Relaxed structures: Fm-3m Ar(110) on R-3 MgPdF6(01-12)

4 cells of Ar(110) on 3 of MgPdF6(01-12), with [001] along [01-1-1]; the film is strained by +2.5% and −0.4% in the plane and −0.9% along its normal. The learned potential PET-MAD placed the film on the substrate, for up to three pairs of terminations. DFT then relaxed up to 6 Å on each side of the interface, with the rest of the substrate held and the rest of the film rigid, and the same atoms of each slab alone.

The interface (Ar40F108Mg18Pd18), relaxed in r2SCAN+rVV10:
184
Lattice="0 5.3086 0 -14.577 0 0 0 0 56" pbc="T T F"
F -10.405 2.333 7.309
F -5.546 2.333 7.309
F -0.687 2.333 7.309
F -13.699 0.51 8.492
F -8.84 0.51 8.492
F -3.981 0.51 8.492
F -13.025 3.158 8.495
F -8.166 3.158 8.495
F -3.307 3.158 8.495
Pd -14.569 2.142 9.025
Pd -9.71 2.142 9.025
Pd -4.851 2.142 9.025
Mg -12.227 4.762 9.243
Mg -7.368 4.762 9.243
Mg -2.509 4.762 9.243
F -11.254 1.123 9.534
F -6.395 1.123 9.534
F -1.536 1.123 9.534
F -10.553 3.791 9.543
F -5.694 3.791 9.543
F -0.835 3.791 9.543
F -13.856 1.931 10.844
F -8.997 1.931 10.844
F -4.138 1.931 10.844
F -12.947 4.591 11.012
F -8.088 4.591 11.012
F -3.229 4.591 11.012
F -10.618 0.047 12.148
F -5.759 0.047 12.148
F -0.9 0.047 12.148
F -11.336 2.742 12.171
F -6.477 2.742 12.171
F -1.618 2.742 12.171
Mg -14.573 1.725 12.689
Mg -9.714 1.725 12.689
Mg -4.855 1.725 12.689
Pd -12.156 4.377 12.743
Pd -7.297 4.377 12.743
Pd -2.438 4.377 12.743
F -12.968 0.714 13.268
F -8.109 0.714 13.268
F -3.25 0.714 13.268
F -13.703 3.404 13.282
F -8.845 3.404 13.282
F -3.985 3.404 13.282
F -11.412 4.155 14.488
F -6.553 4.155 14.488
F -1.694 4.155 14.488
F -10.454 1.514 14.552
F -5.595 1.514 14.552
F -0.736 1.514 14.552
F -13.021 2.265 15.758
F -8.162 2.265 15.758
F -3.303 2.265 15.758
F -13.757 4.954 15.773
F -8.898 4.954 15.773
F -4.039 4.954 15.773
Pd -9.718 1.292 16.306
Pd -4.859 1.292 16.306
Pd 0 1.292 16.306
Mg -12.147 3.946 16.306
Mg -7.288 3.946 16.306
Mg -2.429 3.946 16.306
F -10.538 2.938 16.84
F -5.679 2.938 16.84
F -0.82 2.938 16.84
F -11.274 0.319 16.854
F -6.415 0.319 16.854
F -1.556 0.319 16.854
F -13.841 1.07 18.061
F -8.982 1.07 18.061
F -4.123 1.07 18.061
F -12.883 3.737 18.125
F -8.024 3.737 18.125
F -3.165 3.737 18.125
F -11.327 1.869 19.345
F -6.468 1.869 19.345
F -1.609 1.869 19.345
F -10.591 4.488 19.331
F -5.732 4.488 19.331
F -0.873 4.488 19.331
Mg -9.718 0.861 19.879
Mg -4.859 0.861 19.879
Mg 0 0.861 19.879
Pd -12.147 3.515 19.879
Pd -7.288 3.515 19.879
Pd -2.429 3.515 19.879
F -13.703 2.543 20.427
F -8.845 2.543 20.427
F -3.985 2.543 20.427
F -12.968 5.162 20.413
F -8.109 5.162 20.413
F -3.25 5.162 20.413
F -11.412 3.293 21.633
F -6.553 3.293 21.633
F -1.694 3.293 21.633
F -10.454 0.653 21.697
F -5.595 0.653 21.697
F -0.736 0.653 21.697
F -13.021 1.403 22.903
F -8.162 1.403 22.903
F -3.303 1.403 22.903
F -13.757 4.093 22.918
F -8.898 4.093 22.918
F -4.039 4.093 22.918
Pd -14.57 0.431 23.444
Pd -9.709 0.431 23.441
Pd -4.851 0.43 23.441
Mg -12.154 3.083 23.499
Mg -7.296 3.083 23.501
Mg -2.433 3.083 23.496
F -10.525 2.067 24
F -5.668 2.066 24.001
F -0.808 2.067 24.001
F -11.25 4.768 24.025
F -6.392 4.768 24.025
F -1.534 4.769 24.025
F -13.808 0.216 25.186
F -8.931 0.217 25.174
F -4.078 0.216 25.177
F -12.85 2.886 25.334
F -7.991 2.883 25.34
F -3.126 2.893 25.33
F -11.299 1.02 26.647
F -10.595 3.678 26.645
F -6.451 1.014 26.66
F -1.59 1.02 26.654
F -5.747 3.677 26.659
F -0.879 3.674 26.672
Mg -14.509 0.037 26.979
Mg -9.643 0.036 26.952
Mg -4.79 0.034 26.957
Pd -12.144 2.67 27.149
Pd -7.296 2.665 27.161
Pd -2.438 2.669 27.151
F -3.992 1.664 27.649
F -13.688 1.661 27.674
F -8.841 1.652 27.678
F -13.005 4.302 27.682
F -8.164 4.295 27.688
F -3.299 4.303 27.677
F -11.461 2.48 28.87
F -6.614 2.475 28.884
F -1.79 2.462 28.884
Ar -0.537 5.153 29.992
Ar -4.391 0.093 30.442
Ar -7.975 0.053 30.735
Ar -11.566 5.25 30.719
Ar -2.426 2.723 32.306
Ar -13.413 2.657 32.458
Ar -9.752 2.683 32.544
Ar -6.068 2.728 32.464
Ar -13.556 0.045 34.907
Ar -9.918 0.051 34.929
Ar -6.279 0.075 34.895
Ar -2.633 0.076 34.883
Ar -11.73 2.716 36.668
Ar -8.086 2.716 36.668
Ar -4.441 2.716 36.668
Ar -0.797 2.716 36.668
Ar -13.552 0.062 38.482
Ar -9.908 0.062 38.482
Ar -6.263 0.062 38.482
Ar -2.619 0.062 38.482
Ar -11.73 2.716 40.296
Ar -8.086 2.716 40.296
Ar -4.441 2.716 40.296
Ar -0.797 2.716 40.296
Ar -13.552 0.062 42.11
Ar -9.908 0.062 42.11
Ar -6.263 0.062 42.11
Ar -2.619 0.062 42.11
Ar -11.738 2.71 44.062
Ar -8.094 2.71 44.062
Ar -4.449 2.71 44.062
Ar -0.805 2.71 44.062
Ar -13.56 0.051 45.977
Ar -9.916 0.051 45.977
Ar -6.272 0.051 45.977
Ar -2.628 0.051 45.977
Ar -11.74 2.711 47.847
Ar -8.096 2.711 47.847
Ar -4.451 2.711 47.847
Ar -0.807 2.711 47.847

The strained slab of Fm-3m Ar(110) alone (Ar40), relaxed in r2SCAN+rVV10:
40
Lattice="0 5.3086 0 -14.577 0 0 0 0 30.24" pbc="T T F"
Ar -13.574 0.094 6.69
Ar -9.936 0.085 6.695
Ar -6.294 0.1 6.684
Ar -2.651 0.081 6.697
Ar -11.756 2.735 8.565
Ar -8.119 2.74 8.573
Ar -4.471 2.734 8.572
Ar -0.837 2.745 8.561
Ar -13.568 0.099 10.482
Ar -9.929 0.092 10.482
Ar -6.283 0.107 10.467
Ar -2.631 0.095 10.492
Ar -11.672 2.758 12.377
Ar -8.028 2.758 12.377
Ar -4.384 2.758 12.377
Ar -0.74 2.758 12.377
Ar -13.495 0.104 14.191
Ar -9.85 0.104 14.191
Ar -6.206 0.104 14.191
Ar -2.562 0.104 14.191
Ar -11.672 2.758 16.005
Ar -8.028 2.758 16.005
Ar -4.384 2.758 16.005
Ar -0.74 2.758 16.005
Ar -13.495 0.104 17.819
Ar -9.85 0.104 17.819
Ar -6.206 0.104 17.819
Ar -2.562 0.104 17.819
Ar -11.68 2.752 19.771
Ar -8.036 2.752 19.771
Ar -4.392 2.752 19.771
Ar -0.748 2.752 19.771
Ar -13.503 0.093 21.686
Ar -9.859 0.093 21.686
Ar -6.214 0.093 21.686
Ar -2.57 0.093 21.686
Ar -11.682 2.752 23.556
Ar -8.038 2.752 23.556
Ar -4.394 2.752 23.556
Ar -0.75 2.752 23.556
